Relaxed crystal structures

ZrCuH3 (Cmcm), relaxed in r2SCAN:
{"group": "Cmcm", "cell": {"a": 3.612, "b": 10.605, "c": 4.254}, "sites": [["Zr", "4c", 0, 0.1467, 0.25], ["Cu", "4c", 0, 0.4364, 0.25], ["H", "4c", 0, 0.9392, 0.25], ["H", "8f", 0, 0.3123, 0.5104]]}

ZrV2H3 (R-3m), relaxed in r2SCAN:
{"group": "R-3m", "cell": {"a": 5.506, "c": 13.002}, "sites": [["Zr", "6c", 0, 0, 0.1262], ["V", "3b", 0, 0, 0.5], ["V", "9e", 0.5, 0, 0], ["H", "18h", 0.8675, 0.1325, 0.2521]]}

ZrReH6 (R3m), relaxed in r2SCAN:
{"group": "R3m", "cell": {"a": 4.691, "c": 22.651}, "sites": [["Zr", "3a", 0, 0, 0], ["Zr", "3a", 0, 0, 0.4985], ["Re", "3a", 0, 0, 0.1278], ["Re", "3a", 0, 0, 0.6234], ["H", "9b", 0.1444, 0.8556, 0.8292], ["H", "9b", 0.1644, 0.8356, 0.3378], ["H", "9b", 0.166, 0.834, 0.0786], ["H", "9b", 0.1818, 0.8182, 0.5828]]}

ZrOsH6 (F-43m), relaxed in r2SCAN:
{"group": "F-43m", "cell": {"a": 6.483}, "sites": [["Zr", "4c", 0.25, 0.25, 0.25], ["Os", "4a", 0, 0, 0], ["H", "24f", 0.2615, 0, 0]]}

ZrIrH6 (F-43m), relaxed in r2SCAN:
{"group": "F-43m", "cell": {"a": 6.531}, "sites": [["Zr", "4c", 0.25, 0.25, 0.25], ["Ir", "4a", 0, 0, 0], ["H", "24f", 0.2586, 0, 0]]}

ZrV2H3 (Cc), relaxed in r2SCAN:
{"group": "Cc", "cell": {"a": 7.739, "b": 7.693, "c": 5.458, "beta": 135.17}, "sites": [["Zr", "4a", 0, 0.1184, 0.25], ["V", "4a", 0.0226, 0.5002, 0.012], ["V", "4a", 0.7619, 0.246, 0.5036], ["H", "4a", 0.8091, 0.4783, 0.5475], ["H", "4a", 0.0124, 0.2699, 0.9647], ["H", "4a", 0.1913, 0.3064, 0.6228]]}

ZrV2H3 (C2), relaxed in r2SCAN:
{"group": "C2", "cell": {"a": 7.593, "b": 7.745, "c": 5.406, "beta": 134.91}, "sites": [["Zr", "2b", 0, 0.125, 0.5], ["Zr", "2a", 0, 0.8671, 0], ["V", "4c", -0.0041, 0.4889, 0.2535], ["V", "4c", 0.7588, 0.2439, 0.761], ["H", "4c", 0.6862, 0.4289, 0.5073], ["H", "4c", 0.1743, 0.6773, 0.3673], ["H", "4c", 0.3152, 0.5585, 0.0031]]}

ZrTi3H4 (Cmmm), relaxed in PBEsol:
{"group": "Cmmm", "cell": {"a": 5.928, "b": 6.016, "c": 4.682}, "sites": [["Zr", "2a", 0, 0, 0], ["Ti", "2b", 0.5, 0, 0], ["Ti", "4f", 0.25, 0.25, 0.5], ["H", "8n", 0, 0.2645, 0.2603]]}

ZrTi3H4 (Pmmm), relaxed in PBEsol:
{"group": "Pmmm", "cell": {"a": 2.969, "b": 3.011, "c": 9.328}, "sites": [["Zr", "1e", 0, 0.5, 0], ["Ti", "2s", 0.5, 0, 0.2622], ["Ti", "1g", 0, 0.5, 0.5], ["H", "2q", 0, 0, 0.143], ["H", "2q", 0, 0, 0.382]]}
